Relaxed point defects in AgCd2InS4 (I-42m)

Each is one defect in a periodic cell, named by the atoms that it adds and removes. Nearby atoms may have rearranged, and its site needn't be the most stable one. Unless it was free, the lattice is the bulk crystal's, which may come from another functional.

One S vacancy (Ag6Cd12In6S23, charge +2), relaxed in r2SCAN:
47
Lattice="2.9465 -8.8394 -5.761 2.9465 8.8394 -5.761 8.8394 -2.9465 5.761" pbc="T T T"
Cd 5.954 -2.994 -8.686
S 4.458 -1.436 -7.299
S 7.346 -4.48 -7.215
S 10.316 -1.502 -7.179
S 4.401 4.414 -7.18
In 5.891 -5.879 -5.81
Ag 8.819 -3.038 -5.778
Ag 2.971 -2.908 -5.772
In 5.474 -0.424 -5.384
S 7.383 -7.212 -4.353
S 10.383 -4.423 -4.357
S 4.573 -4.35 -4.367
S 13.221 -1.427 -4.4
S 7.267 4.441 -4.355
S 4.461 7.322 -4.408
S 7.363 -1.484 -4.345
S 4.389 1.437 -4.328
S 10.348 1.367 -4.348
Cd 6.328 -9.156 -3.313
Cd 2.639 -5.44 -3.333
Cd 8.945 -5.856 -2.858
Cd 11.747 -2.862 -2.903
Cd 5.916 2.892 -2.86
Cd 11.737 2.957 -2.89
Cd 8.858 5.831 -2.887
Cd 2.855 0.019 -2.798
Cd 8.806 0.024 -2.846
Cd 5.966 -2.95 -2.743
S 10.306 -7.397 -1.392
S 7.481 -4.396 -1.388
S 4.382 -1.49 -1.412
S 10.256 -1.493 -1.418
S 1.456 1.542 -1.38
S 7.388 1.491 -1.381
S 10.279 4.371 -1.402
In 8.812 -8.852 -0.085
In 2.935 -2.982 -0.081
In 8.873 -2.918 0.039
Ag 5.871 -0.001 0.04
Ag 11.713 -0.015 0.004
In 8.842 2.939 0.008
Ag 6.24 -5.555 0.412
S 10.294 -4.399 1.434
S 7.382 -1.517 1.431
S 10.279 1.511 1.419
Cd 8.825 0.013 2.857
Ag 8.824 -2.956 5.731

One S vacancy (Ag6Cd12In6S23, charge -2), relaxed in r2SCAN:
47
Lattice="2.9465 -8.8394 -5.761 2.9465 8.8394 -5.761 8.8394 -2.9465 5.761" pbc="T T T"
Ag 5.918 -0.07 -11.333
Cd 5.878 -2.843 -8.654
Cd 6.398 2.447 -8.05
S 10.382 -1.415 -7.251
S 7.307 -4.402 -7.175
S 4.618 4.401 -7.206
S 4.287 -1.58 -7.145
Ag 8.681 2.568 -6.274
In 5.663 0.389 -6.12
Ag 2.983 2.986 -5.835
In 5.888 -5.859 -5.74
Ag 8.775 -2.762 -5.749
In 11.858 -0.098 -5.734
In 5.877 5.903 -5.682
Ag 2.964 -3.137 -5.636
S 7.431 -7.319 -4.469
S 7.132 -1.24 -4.529
S 10.33 1.432 -4.452
S 7.4 4.297 -4.481
S 10.317 -4.396 -4.427
S 4.413 -4.624 -4.181
S 13.331 -1.375 -4.19
S 4.273 1.475 -4.214
S 4.63 7.419 -4.156
Cd 5.887 -2.881 -3.026
Cd 8.779 -0.042 -3.026
Cd 8.828 -5.856 -2.924
Cd 11.825 -2.976 -2.904
Cd 11.817 2.819 -2.884
Cd 5.833 2.963 -2.908
Cd 8.815 5.809 -2.934
Cd 2.862 -0.024 -2.791
Cd 5.97 -8.218 -2.46
S 7.384 -4.326 -1.47
S 10.26 -1.478 -1.482
S 7.426 1.527 -1.482
S 10.245 -7.41 -1.437
S 4.371 -1.545 -1.411
S 10.339 4.37 -1.422
S 1.435 1.523 -1.34
Ag 5.953 -0.043 -0.081
In 8.863 -2.951 -0.043
In 8.827 2.966 -0.033
S 10.253 -4.413 1.419
S 7.423 -1.538 1.414
S 10.275 1.541 1.386
Cd 8.851 0.018 2.871

One S vacancy (Ag6Cd12In6S23, charge -1, atomic moments summing to 0.6 μB), loosely relaxed in r2SCAN:
47
Lattice="2.9465 -8.8394 -5.761 2.9465 8.8394 -5.761 8.8394 -2.9465 5.761" pbc="T T T"
Ag 5.901 -0.004 -11.421
Cd 5.895 -2.855 -8.618
Cd 6.282 2.716 -8.339
S 7.349 -4.406 -7.172
S 10.356 -1.386 -7.228
S 4.541 4.411 -7.238
S 4.528 -1.357 -7.094
Ag 8.293 2.296 -6.343
In 6.058 0.344 -5.871
In 5.911 -5.873 -5.779
Ag 3.012 -2.938 -5.766
Ag 2.967 2.973 -5.793
Ag 8.862 -2.864 -5.73
In 11.836 -0.033 -5.729
In 5.874 5.901 -5.73
S 10.237 1.451 -4.501
S 7.371 4.322 -4.498
S 7.39 -7.312 -4.406
S 7.281 -1.383 -4.373
S 4.442 -4.512 -4.317
S 10.357 -4.419 -4.319
S 4.381 1.468 -4.287
S 13.31 -1.362 -4.204
S 4.574 7.413 -4.225
Cd 8.815 -5.864 -2.855
Cd 5.916 -2.952 -2.921
Cd 2.916 -0.025 -2.887
Cd 8.838 -0.021 -2.92
Cd 11.741 2.861 -2.933
Cd 5.869 2.973 -2.904
Cd 8.782 5.825 -2.938
Cd 11.838 -2.946 -2.827
Cd 5.842 -8.458 -2.666
S 10.292 -7.399 -1.411
S 7.273 -4.485 -1.36
S 4.37 -1.531 -1.426
S 10.241 -1.52 -1.403
S 1.494 1.506 -1.396
S 7.424 1.539 -1.436
S 10.301 4.386 -1.42
Ag 5.913 -0.014 -0.055
In 8.775 -3.004 -0.033
In 8.835 2.971 0.012
S 10.238 -4.416 1.402
S 7.389 -1.532 1.416
S 10.295 1.549 1.429
Cd 8.846 -0.004 2.867

One Ag vacancy (Ag5Cd12In6S24, charge -1), relaxed in r2SCAN:
47
Lattice="2.9465 -8.8394 -5.761 2.9465 8.8394 -5.761 8.8394 -2.9465 5.761" pbc="T T T"
Cd 5.937 -2.917 -8.707
Cd 8.801 -0.051 -8.699
Cd 5.851 2.902 -8.698
S 7.327 -4.451 -7.184
S 4.46 -1.448 -7.194
S 10.354 -1.42 -7.193
S 7.327 1.426 -7.195
S 4.476 4.448 -7.192
In 5.861 -5.918 -5.804
Ag 8.861 -2.946 -5.776
In 5.887 -0.005 -5.777
In 11.814 -0.032 -5.729
In 5.866 5.913 -5.733
S 13.282 -1.504 -4.434
S 7.331 -1.438 -4.351
S 4.395 7.386 -4.441
S 7.315 -7.319 -4.347
S 4.462 -4.465 -4.347
S 10.354 -4.468 -4.341
S 4.448 1.42 -4.342
S 10.359 1.441 -4.34
S 7.342 4.456 -4.348
Cd 8.842 -5.907 -2.884
Cd 5.884 -2.95 -2.884
Cd 11.833 -2.915 -2.933
Cd 8.844 0.003 -2.88
Cd 5.893 2.944 -2.888
Cd 2.895 0.037 -2.83
Cd 11.745 2.981 -2.822
Cd 8.876 5.844 -2.827
S 10.271 -7.412 -1.414
S 7.409 -4.38 -1.417
S 4.377 -1.518 -1.421
S 10.283 -1.525 -1.423
S 7.4 1.505 -1.407
S 1.445 1.446 -1.331
S 10.338 4.442 -1.322
Ag 5.892 -5.907 -0.016
Ag 11.783 -5.895 -0.006
In 8.842 -2.947 0.014
Ag 5.877 -0.008 0.007
Ag 11.785 0.01 -0.01
In 8.872 2.97 -0.027
S 10.274 -4.39 1.428
S 7.4 -1.515 1.429
S 10.259 1.5 1.426
Cd 8.877 -0.043 2.929

One In vacancy (Ag6Cd12In5S24, charge -3), relaxed in r2SCAN:
47
Lattice="2.9465 -8.8394 -5.761 2.9465 8.8394 -5.761 8.8394 -2.9465 5.761" pbc="T T T"
Ag 5.883 -0.006 -11.461
Cd 8.735 0.112 -8.569
Cd 6.02 2.854 -8.558
Cd 5.792 -2.851 -8.538
S 7.344 -4.446 -7.189
S 10.339 -1.431 -7.204
S 4.465 4.437 -7.181
S 4.551 -1.335 -7.08
S 7.225 1.322 -7.085
Ag 8.749 2.852 -5.887
In 5.888 -5.837 -5.76
In 11.756 -0.011 -5.75
In 5.899 5.875 -5.758
Ag 8.739 -2.849 -5.664
Ag 3.063 2.855 -5.639
S 7.331 -7.33 -4.373
S 10.349 -4.435 -4.369
S 7.22 -1.339 -4.439
S 4.559 1.309 -4.43
S 4.431 -4.436 -4.341
S 13.198 -1.411 -4.323
S 10.331 1.434 -4.332
S 7.331 4.431 -4.333
S 4.477 7.301 -4.327
Cd 5.995 -2.866 -2.98
Cd 8.758 -0.145 -2.97
Cd 5.763 2.846 -2.967
Cd 8.824 -5.863 -2.9
Cd 3.046 0.105 -2.948
Cd 11.798 2.917 -2.88
Cd 8.818 5.887 -2.889
Cd 11.877 -3.044 -2.784
S 7.427 1.518 -1.458
S 10.252 -7.402 -1.419
S 7.398 -4.383 -1.386
S 4.372 -1.539 -1.428
S 10.304 -1.49 -1.411
S 1.502 1.507 -1.388
S 10.277 4.379 -1.411
Ag 11.847 -5.803 -0.133
Ag 5.906 -0.002 -0.065
In 8.891 -2.95 -0.015
In 8.818 2.926 0
S 10.283 -4.382 1.448
S 7.422 -1.516 1.416
S 10.296 1.512 1.4
Cd 8.864 0.019 2.885

One interstitial S atom (Ag6Cd12In6S25, charge -2), loosely relaxed in r2SCAN:
49
Lattice="2.9465 -8.8394 -5.761 2.9465 8.8394 -5.761 8.8394 -2.9465 5.761" pbc="T T T"
Cd 5.985 -2.893 -8.64
Cd 8.814 0.056 -8.591
S 4.519 -1.386 -7.192
S 10.443 -1.363 -7.233
S 4.499 4.501 -7.198
S 7.304 -4.445 -7.126
S 7.314 1.456 -7.074
Ag 8.908 -2.879 -5.895
In 5.714 -5.82 -5.773
Ag 3.092 -2.763 -5.678
In 5.886 0.004 -5.684
Ag 8.88 2.962 -5.699
S 7.017 -7.236 -4.361
S 10.403 -4.19 -4.358
S 7.331 -1.506 -4.384
S 4.341 1.408 -4.386
S 7.259 4.466 -4.393
S 4.481 7.408 -4.358
S 4.443 -4.348 -4.259
S 13.304 -1.418 -4.294
S 10.37 1.382 -4.334
Cd 8.99 -5.936 -2.953
Cd 5.729 2.998 -2.983
Cd 8.861 -0.101 -2.923
Cd 3.005 -5.869 -2.848
Cd 6.003 -2.99 -2.805
Cd 11.826 -2.858 -2.836
Cd 2.873 0.058 -2.821
Cd 11.691 2.939 -2.82
Cd 8.833 5.717 -2.812
S 7.479 1.654 -1.867
S 7.48 -4.531 -1.461
S 4.386 -1.504 -1.481
S 1.378 1.565 -1.457
S 10.239 -1.547 -1.346
S 10.204 4.261 -1.276
S 10.418 -7.308 -1.108
Ag 5.854 -0.012 -0.25
Ag 11.8 0.042 -0.109
Ag 11.726 5.865 -0.056
In 8.936 -8.817 0.026
In 8.877 -3.131 0.029
In 2.948 -2.875 -0.006
In 8.675 2.78 0.138
S 7.173 1.247 1.341
S 7.41 -1.888 1.439
S 10.527 1.549 1.423
S 10.312 -4.455 1.536
Cd 8.792 0.078 2.8

One interstitial S atom (Ag6Cd12In6S25, charge -1, atomic moments summing to 0.7 μB), relaxed in r2SCAN:
49
Lattice="2.9465 -8.8394 -5.761 2.9465 8.8394 -5.761 8.8394 -2.9465 5.761" pbc="T T T"
Cd 5.991 -2.894 -8.62
Cd 8.801 0.039 -8.605
S 4.51 -1.391 -7.191
S 10.423 -1.367 -7.231
S 4.509 4.502 -7.189
S 7.322 -4.456 -7.127
S 7.321 1.461 -7.105
Ag 8.899 -2.879 -5.875
In 5.736 -5.84 -5.799
Ag 3.056 -2.81 -5.721
In 5.892 0.011 -5.712
Ag 8.866 2.954 -5.71
S 7.067 -7.287 -4.402
S 7.331 -1.487 -4.384
S 4.367 1.408 -4.377
S 7.273 4.441 -4.364
S 4.474 7.393 -4.367
S 4.444 -4.377 -4.295
S 10.404 -4.193 -4.347
S 13.29 -1.401 -4.323
S 10.358 1.401 -4.327
Cd 8.91 -5.865 -2.963
Cd 5.759 2.968 -2.951
Cd 2.993 -5.868 -2.86
Cd 8.862 -0.093 -2.924
Cd 5.961 -2.962 -2.846
Cd 11.841 -2.844 -2.836
Cd 2.9 0.022 -2.846
Cd 11.723 2.933 -2.828
Cd 8.818 5.756 -2.825
S 7.416 1.552 -1.71
S 7.426 -4.492 -1.462
S 1.4 1.516 -1.453
S 4.421 -1.477 -1.427
S 10.249 -1.531 -1.352
S 10.199 4.27 -1.322
S 10.376 -7.303 -1.197
Ag 5.904 0.014 -0.116
Ag 11.811 0.036 -0.086
In 8.907 -8.808 0.011
In 8.87 -3.107 -0.005
In 2.962 -2.894 0.014
Ag 11.709 5.852 -0.042
In 8.73 2.836 0.157
S 7.383 -1.825 1.395
S 7.204 1.285 1.409
S 10.518 1.547 1.434
S 10.297 -4.445 1.497
Cd 8.847 0.027 2.814

One interstitial Ag atom (Ag7Cd12In6S24, charge +1), relaxed in r2SCAN:
49
Lattice="2.9465 -8.8394 -5.761 2.9465 8.8394 -5.761 8.8394 -2.9465 5.761" pbc="T T T"
Cd 5.924 -2.906 -8.611
Cd 8.786 0.003 -8.548
S 4.49 -1.4 -7.167
S 10.387 -1.392 -7.173
S 4.398 4.407 -7.163
S 7.363 -4.393 -7.124
S 7.317 1.477 -7.126
Ag 3.027 -2.933 -5.787
Ag 8.888 -2.882 -5.757
Ag 3.015 -8.792 -5.742
In 5.873 -5.763 -5.716
In 5.901 0.025 -5.727
In 5.823 5.808 -5.743
S 10.426 -4.384 -4.369
S 13.289 -1.401 -4.353
S 10.419 1.47 -4.392
S 7.32 4.43 -4.354
S 4.46 -4.371 -4.279
S 7.375 -1.394 -4.332
S 4.444 1.436 -4.317
S 4.487 7.341 -4.335
S 7.238 -7.111 -4.118
Cd 8.969 0 -2.952
Cd 2.966 -5.858 -2.858
Cd 6.07 -2.986 -2.886
Cd 11.87 -2.894 -2.885
Cd 2.935 0.006 -2.889
Cd 5.798 3 -2.893
Cd 9.049 -5.825 -2.835
Cd 8.751 5.847 -2.845
S 7.613 1.733 -1.592
S 4.313 -1.687 -1.52
S 10.381 -7.406 -1.412
S 7.485 -4.424 -1.386
S 10.308 -1.522 -1.415
S 1.603 1.54 -1.363
S 10.377 4.484 -1.438
Ag 7.315 -0.007 -0.051
In 8.913 -8.816 -0.012
Ag 5.916 -5.882 -0.001
In 8.964 -3.037 0.001
Ag 11.757 -0.026 0.03
In 8.985 3.077 0.011
Ag 4.584 0.003 0.085
S 10.362 -4.447 1.429
S 10.327 1.556 1.424
S 7.579 -1.68 1.575
Cd 8.862 -5.887 2.885
Cd 8.964 0.021 2.926

One interstitial Cd atom (Ag6Cd13In6S24, charge +2), relaxed in r2SCAN:
49
Lattice="2.9465 -8.8394 -5.761 2.9465 8.8394 -5.761 8.8394 -2.9465 5.761" pbc="T T T"
Cd 5.87 2.932 -8.569
Cd 5.871 -2.953 -8.536
Cd 8.805 -0.041 -8.53
S 7.301 -4.457 -7.059
S 4.401 -1.481 -7.09
S 10.326 -1.424 -7.063
S 7.344 1.462 -7.112
S 4.468 4.454 -7.094
In 5.876 -0.005 -5.824
In 5.856 -5.912 -5.691
Ag 2.912 -2.966 -5.663
Ag 8.922 -3.038 -5.747
Ag 14.672 -2.96 -5.653
Ag 8.827 2.913 -5.669
In 11.778 -0.009 -5.639
In 5.818 5.839 -5.583
S 4.428 -4.486 -4.279
S 7.336 -1.465 -4.319
S 4.418 1.455 -4.321
S 7.35 4.444 -4.254
S 7.317 -7.34 -4.235
S 10.316 -4.47 -4.21
S 13.198 -1.455 -4.235
S 10.338 1.447 -4.25
S 4.413 7.334 -4.242
Cd 5.915 -3.084 -2.837
Cd 11.771 -2.951 -2.78
Cd 2.824 0.005 -2.827
Ag 5.883 0.008 -2.774
Cd 8.946 -0.046 -2.808
Cd 11.755 2.93 -2.758
Cd 5.854 3.046 -2.801
Cd 8.856 -5.915 -2.731
Cd 8.781 5.871 -2.72
S 10.267 -7.429 -1.297
S 7.381 -4.421 -1.305
S 4.356 -1.556 -1.295
S 10.269 -1.54 -1.284
S 1.476 1.466 -1.298
S 7.42 1.52 -1.27
S 10.252 4.37 -1.306
Ag 11.698 0.101 -0.019
In 8.825 -2.992 0.087
Cd 5.889 -0.026 0.205
In 8.886 2.996 0.199
S 10.238 -4.425 1.508
S 10.268 1.479 1.543
S 7.393 -1.542 1.55
Cd 8.841 0.002 3.027

One interstitial In atom (Ag6Cd12In7S24, charge +3), loosely relaxed in r2SCAN:
49
Lattice="2.9465 -8.8394 -5.761 2.9465 8.8394 -5.761 8.8394 -2.9465 5.761" pbc="T T T"
Cd 6.055 -2.867 -8.499
S 7.387 -4.505 -7.162
S 4.399 -1.484 -7.195
S 10.316 -1.352 -7.192
S 7.295 1.428 -7.195
S 4.448 4.45 -7.13
Ag 8.815 -2.865 -5.845
In 5.846 -0.001 -5.832
Ag 3.005 2.908 -5.791
Ag 8.792 2.89 -5.807
Ag 2.94 -8.761 -5.7
In 5.953 -5.914 -5.708
Ag 3.012 -3.017 -5.726
In 5.888 5.899 -5.739
S 7.219 -1.494 -4.418
S 4.397 1.371 -4.366
S 10.384 1.52 -4.369
S 7.351 4.426 -4.367
S 4.425 7.334 -4.363
S 7.394 -7.37 -4.348
S 4.498 -4.491 -4.339
S 10.269 -4.296 -4.311
S 13.233 -1.344 -4.348
Cd 8.81 -0.015 -3.288
Cd 5.748 3 -3.06
Cd 11.948 -2.958 -2.983
Cd 5.851 -8.796 -2.926
Cd 8.851 -5.902 -2.925
Cd 2.962 -5.842 -2.858
Cd 5.874 -2.983 -2.861
Cd 2.98 -0.071 -2.844
Cd 11.787 2.926 -2.8
Cd 8.659 5.886 -2.816
S 10.326 4.541 -1.466
S 10.253 -7.327 -1.38
S 7.357 -4.481 -1.449
S 10.102 -1.556 -1.435
S 4.421 -1.549 -1.382
S 7.555 1.569 -1.437
S 1.615 1.442 -1.346
In 8.828 -8.798 -0.01
In 8.862 -3.307 0.022
Ag 5.858 -0.027 -0.015
In 8.839 0.012 -0.001
In 8.823 3.31 -0.009
S 7.595 -1.561 1.449
S 10.117 1.585 1.421
S 10.358 -4.508 1.483
Cd 8.885 -0.005 3.279

One interstitial In atom (Ag6Cd12In7S24, charge +1), relaxed in r2SCAN:
49
Lattice="2.9465 -8.8394 -5.761 2.9465 8.8394 -5.761 8.8394 -2.9465 5.761" pbc="T T T"
Cd 5.951 -2.942 -8.655
Cd 8.729 -0.1 -8.456
S 7.386 -4.428 -7.159
S 4.535 -1.417 -7.206
S 10.453 -1.432 -7.203
S 4.427 4.373 -7.184
S 7.319 1.464 -7.094
Ag 3.01 -2.904 -5.875
In 5.789 -5.668 -5.757
Ag 8.913 -2.905 -5.804
In 5.865 5.76 -5.775
Ag 3.042 -8.799 -5.735
In 5.895 0.009 -5.718
Ag 2.934 2.914 -5.728
S 10.46 -4.379 -4.412
S 7.393 -1.431 -4.372
S 13.321 -1.42 -4.357
S 10.427 1.439 -4.394
S 7.362 4.421 -4.36
S 4.521 7.305 -4.372
S 4.411 -4.289 -4.284
S 4.464 1.44 -4.313
S 6.956 -7.039 -4.043
Cd 8.984 -0.062 -2.968
Cd 3.013 -5.881 -2.877
Cd 9.049 -5.866 -2.9
Cd 6.09 -2.98 -2.892
Cd 11.892 -2.913 -2.902
Cd 2.951 -0.021 -2.94
Cd 5.897 2.949 -2.883
Cd 8.86 5.84 -2.905
S 7.66 1.628 -1.604
S 4.35 -1.651 -1.492
S 10.447 4.469 -1.461
S 10.384 -7.436 -1.403
S 7.508 -4.461 -1.44
S 10.347 -1.538 -1.433
S 1.629 1.517 -1.373
In 8.979 -3.056 -0.062
In 9.028 3.075 -0.052
In 8.93 -8.838 0.001
Ag 5.955 -5.887 -0.007
Ag 4.265 0.05 0.129
In 6.86 0.788 0.815
S 10.369 -4.459 1.394
S 10.33 1.531 1.409
S 7.602 -1.699 1.456
Cd 8.901 -5.921 2.854
Cd 8.98 -0.046 2.932

One interstitial In atom (Ag6Cd12In7S24, charge +2, atomic moments summing to 0.7 μB), relaxed in r2SCAN:
49
Lattice="2.9465 -8.8394 -5.761 2.9465 8.8394 -5.761 8.8394 -2.9465 5.761" pbc="T T T"
Cd 5.957 -2.91 -8.639
Cd 8.748 -0.095 -8.473
S 7.413 -4.396 -7.156
S 4.516 -1.415 -7.192
S 10.439 -1.426 -7.196
S 4.41 4.351 -7.199
S 7.334 1.47 -7.141
In 5.858 -5.683 -5.77
Ag 8.906 -2.869 -5.773
In 5.848 5.701 -5.764
Ag 3.031 -8.81 -5.741
In 5.909 0.022 -5.746
Ag 2.958 2.905 -5.71
S 10.455 -4.382 -4.407
S 7.388 -1.398 -4.359
S 13.307 -1.426 -4.381
S 10.408 1.446 -4.386
S 4.538 7.308 -4.387
S 4.435 -4.342 -4.315
S 4.49 1.437 -4.307
S 7.375 4.392 -4.346
S 7.157 -7.089 -4.098
Cd 2.958 -0.04 -2.98
Cd 2.992 -5.892 -2.9
Cd 6.074 -2.98 -2.936
Cd 11.894 -2.898 -2.893
Cd 8.975 -0.047 -2.949
Cd 5.886 2.954 -2.865
Cd 8.822 5.849 -2.887
Cd 9.101 -5.763 -2.799
S 4.307 -1.714 -1.525
S 7.611 1.603 -1.465
S 10.437 4.475 -1.486
S 10.381 -7.45 -1.439
S 7.472 -4.422 -1.42
S 10.35 -1.508 -1.426
S 1.677 1.486 -1.353
Ag 11.83 -5.866 -0.093
In 8.954 -2.997 -0.079
In 8.911 -8.832 0.001
Ag 5.949 -5.907 -0.022
In 9.07 3.107 -0.01
Ag 4.176 -0.02 0.085
In 6.749 0.676 0.733
S 10.323 -4.432 1.362
S 10.344 1.536 1.42
S 7.582 -1.602 1.488
Cd 8.907 -5.923 2.846
Cd 9.06 -0.023 2.974

S in place of one Ag atom (Ag5Cd12In6S25, charge +1), loosely relaxed in r2SCAN:
48
Lattice="2.9465 -8.8394 -5.761 2.9465 8.8394 -5.761 8.8394 -2.9465 5.761" pbc="T T T"
Cd 5.858 -3.025 -8.665
Cd 8.771 -0.077 -8.697
S 10.359 -1.496 -7.268
S 7.323 -4.503 -7.193
S 4.473 -1.423 -7.239
S 7.343 1.391 -7.171
S 4.434 4.397 -7.165
Ag 8.817 -2.94 -5.818
In 5.85 0.013 -5.755
In 5.909 5.755 -5.719
In 5.944 -5.776 -5.62
S 3.228 -8.137 -5.39
S 13.344 -1.194 -4.461
S 10.377 -4.452 -4.449
S 7.319 -1.441 -4.393
S 10.375 1.377 -4.36
S 7.36 4.306 -4.353
S 7.304 -7.328 -4.3
S 4.463 -4.319 -4.314
S 4.372 1.386 -4.285
S 4.48 7.169 -4.344
Cd 11.825 -3.004 -2.985
Cd 8.84 -5.803 -2.945
Cd 2.949 -0.184 -2.898
Cd 8.831 -0.04 -2.914
Cd 5.898 2.861 -2.856
Cd 8.869 5.717 -2.863
Cd 3.105 -5.775 -2.772
Cd 5.92 -2.85 -2.823
Cd 11.748 2.907 -2.844
S 10.267 -7.3 -1.451
S 10.339 -1.547 -1.504
S 7.404 -4.365 -1.432
S 7.38 1.399 -1.404
S 10.306 4.313 -1.364
S 4.345 -1.526 -1.322
S 1.313 1.66 -1.19
In 8.739 -8.763 -0.207
In 8.876 -2.936 -0.05
In 8.852 2.866 -0.061
Ag 5.967 -5.944 -0.042
Ag 11.795 -5.819 -0.032
Ag 11.764 -0.051 -0.008
Ag 5.856 0 0.06
S 10.22 -4.415 1.417
S 7.354 -1.612 1.391
S 10.235 1.414 1.426
Cd 8.614 0.039 2.766

S in place of one Ag atom (Ag5Cd12In6S25, charge +2, atomic moments summing to 0.7 μB), loosely relaxed in r2SCAN:
48
Lattice="2.9465 -8.8394 -5.761 2.9465 8.8394 -5.761 8.8394 -2.9465 5.761" pbc="T T T"
Cd 8.798 -0.118 -8.658
Cd 5.867 -3.026 -8.633
S 7.298 -4.539 -7.171
S 10.385 -1.526 -7.235
S 4.487 -1.443 -7.197
S 7.368 1.371 -7.153
S 4.446 4.393 -7.172
Ag 2.96 -2.884 -5.767
Ag 8.79 -2.934 -5.833
S 2.951 -8.224 -5.702
In 5.864 0.011 -5.733
In 5.883 5.804 -5.723
In 5.95 -5.774 -5.545
S 10.352 -4.453 -4.456
S 13.405 -1.247 -4.505
S 7.316 -1.459 -4.378
S 10.379 1.379 -4.378
S 7.335 4.334 -4.375
S 7.304 -7.347 -4.263
S 4.46 -4.31 -4.273
S 4.39 1.414 -4.303
S 4.449 7.203 -4.322
Cd 3.048 -0.235 -2.975
Cd 8.831 -5.797 -2.922
Cd 11.75 -3.104 -2.881
Cd 8.835 -0.042 -2.933
Cd 5.906 2.879 -2.853
Cd 11.795 2.882 -2.886
Cd 8.867 5.746 -2.919
Cd 5.927 -2.843 -2.776
Cd 3.145 -5.791 -2.731
S 10.343 -1.525 -1.498
S 10.282 -7.286 -1.447
S 7.413 -4.358 -1.398
S 7.403 1.415 -1.423
S 10.28 4.273 -1.429
S 4.363 -1.494 -1.294
S 1.266 1.694 -1.179
In 8.755 -8.749 -0.216
Ag 5.955 -5.934 -0.044
In 8.881 -2.905 -0.038
Ag 11.772 -0.039 -0.014
In 8.844 2.861 -0.03
Ag 5.88 0.058 0.064
S 10.227 -4.399 1.411
S 7.365 -1.569 1.388
S 10.269 1.431 1.417
Cd 8.636 0.078 2.753

S in place of one In atom (Ag6Cd12In5S25, charge +3), loosely relaxed in r2SCAN:
48
Lattice="2.9465 -8.8394 -5.761 2.9465 8.8394 -5.761 8.8394 -2.9465 5.761" pbc="T T T"
Cd 6.04 -3.044 -8.699
Cd 5.846 2.94 -8.583
Cd 8.838 -0.08 -8.548
S 7.351 -4.526 -7.152
S 10.373 -1.44 -7.09
S 4.457 4.475 -7.145
S 7.219 1.32 -6.967
S 4.633 -1.238 -6.867
Ag 8.955 -3.091 -5.839
In 5.903 -5.987 -5.743
Ag 2.975 -2.963 -5.715
S 5.836 -0.041 -5.734
S 7.1 -1.214 -4.639
S 4.64 1.242 -4.623
S 4.432 -4.538 -4.364
S 10.365 1.484 -4.409
S 7.349 4.489 -4.385
S 10.386 -4.49 -4.266
S 13.293 -1.473 -4.338
S 4.427 7.387 -4.333
S 7.28 -7.374 -4.245
Cd 5.737 -3.01 -2.871
Cd 11.708 -2.809 -2.934
Cd 2.891 -0.113 -2.926
Cd 8.903 0.175 -2.863
Cd 6.035 3.011 -2.859
Cd 8.846 -5.943 -2.85
Cd 8.835 5.898 -2.844
S 7.34 -4.388 -1.483
S 1.573 1.48 -1.494
S 10.346 -7.39 -1.399
S 4.4 -1.459 -1.427
S 10.175 -1.503 -1.439
S 7.368 1.489 -1.368
S 10.284 4.376 -1.413
Ag 5.845 -5.895 -0.1
Ag 11.71 0.032 -0.093
In 8.912 -8.826 0.023
In 2.94 -2.887 0.01
In 8.73 -2.947 0.001
In 8.876 2.946 0.014
Ag 5.851 0.031 0.077
S 10.249 -4.396 1.325
S 7.361 -1.502 1.432
S 10.303 1.5 1.458
Cd 8.846 -5.883 2.877
Cd 8.83 -0.031 2.877
Ag 8.865 -2.916 5.65

S in place of one In atom (Ag6Cd12In5S25, charge +2, atomic moments summing to 0.7 μB), loosely relaxed in r2SCAN:
48
Lattice="2.9465 -8.8394 -5.761 2.9465 8.8394 -5.761 8.8394 -2.9465 5.761" pbc="T T T"
Cd 5.994 -2.957 -8.62
S 7.524 1.616 -7.279
S 7.366 -4.528 -7.201
S 4.451 4.432 -7.154
S 10.34 -1.431 -7.133
S 4.562 -1.303 -6.832
Ag 9.017 -3.15 -5.89
In 5.916 -5.953 -5.764
S 5.788 -0.072 -5.665
In 11.806 -0.004 -5.734
In 5.861 5.887 -5.729
S 7.012 -1.304 -4.54
S 4.512 1.174 -4.483
S 7.374 -7.352 -4.36
S 4.438 -4.483 -4.433
S 10.33 1.467 -4.391
S 7.35 4.456 -4.358
S 13.254 -1.455 -4.334
S 4.44 7.362 -4.327
S 10.425 -4.472 -4.245
Cd 5.93 -8.841 -2.887
Cd 2.955 -5.878 -2.889
Cd 8.843 -5.93 -2.874
Cd 5.727 -3.002 -2.88
Cd 2.852 -0.137 -2.851
Cd 8.84 0.096 -2.918
Cd 5.971 2.918 -2.926
Cd 11.778 -2.836 -2.847
Cd 11.756 2.911 -2.848
Cd 8.822 5.889 -2.833
S 7.408 -4.312 -1.512
S 1.537 1.491 -1.452
S 10.29 -7.402 -1.396
S 4.369 -1.512 -1.383
S 10.197 -1.475 -1.428
S 7.393 1.492 -1.395
S 10.277 4.375 -1.395
Ag 5.949 -5.784 -0.112
Ag 11.732 -5.892 0.021
In 8.772 -2.917 0.022
Ag 5.911 -0.023 0.001
Ag 11.744 0.006 -0.013
In 8.873 2.935 0.024
S 10.198 -4.409 1.385
S 7.37 -1.503 1.456
S 10.313 1.522 1.488
Cd 8.828 -0.011 2.899
Ag 8.849 -2.932 5.711
